CaInSnH (P3m1)

This crystal was modelled from SrInGeH (P3m1; itself a constructed crystal) by replacing Sr by Ca, then replacing Ge by Sn.

Our DFT code relaxed the cell in HSE06, with our DFT code's soft PAW datasets, plane waves to 420 eV, Gaussian smearing of 0.02 eV. That geometry also served for RPA@r2SCAN (VASP). A copy was also relaxed with r2SCAN (our DFT code).

Computing times, on virtual CPUs of a shared AMD EPYC server
Method | k-points | One run
HSE06 (our DFT code) | 8×8×6 | 65 s on 2 CPUs
HSE06 (VASP) | 4×4×3 | not given
r2SCAN (our DFT code) | 8×8×6 | 26 s on 1 CPU
rSCAN (GPAW) | 8×8×6 | not given
HISS (our DFT code) | 4×4×3 | 34 s on 1 CPU
RPA@r2SCAN (VASP) | n/a | not given
One run is the wall time to compute the 4-atom cell from scratch, at fixed geometry with those k-points, plus any analysis of its bands, orbitals and charges, which differs between methods. Semilocal runs correct the energies, forces and stresses of HSE06 (VASP) and HISS (our DFT code) for a coarse k-mesh, and a single run's time leaves them out. The RPA's time for a cell covers about twenty starts of its program, on the primitive cell and several k-meshes, which count as one run.

A machine-learned potential finds that this structure, once disturbed, distorts and gains at least 8 meV per atom. The RPA's numerical error is about 5 meV per atom in a crystal with a clear gap and 15 in one without, or at times three times that, so it doesn't resolve smaller differences.

{"space_group": "P3m1 (No. 156)", "abc_angstrom": [4.585, 4.585, 5.079], "angles": [90, 90, 120], "sites": [["H", "1b", 0.3333, 0.6667, 0.0728], ["Sn", "1c", 0.6667, 0.3333, 0.6207], ["Ca", "1a", 0, 0, 0.0221], ["In", "1b", 0.3333, 0.6667, 0.4456]]}

Property | HSE06 | r2SCAN | RPA@r2SCAN
Band gap (eV) | 0.52 | 0.45 | n/a
Formation energy (eV/atom) | −0.305 | −0.364 | −0.279
Volume per atom (Å³) | 23.11 | 23.04 | n/a
Harmonic-mean electron mass (m_e) | n/a | 0.200 | n/a

In HSE06 the gap is indirect. All-electron LDA in the program Elk disagrees on the band gap, giving 0.10 eV. PBEsol in our DFT code disagrees on the band gap, giving 0.13 eV. r2SCAN-L in the program VASP has no result, as it failed a test of convergence.

At 0 K, HSE06 finds no imaginary vibration at the zone centre, though the machine-learned potential PET-MAD-S 1.6 finds a vibration that is very soft or unstable.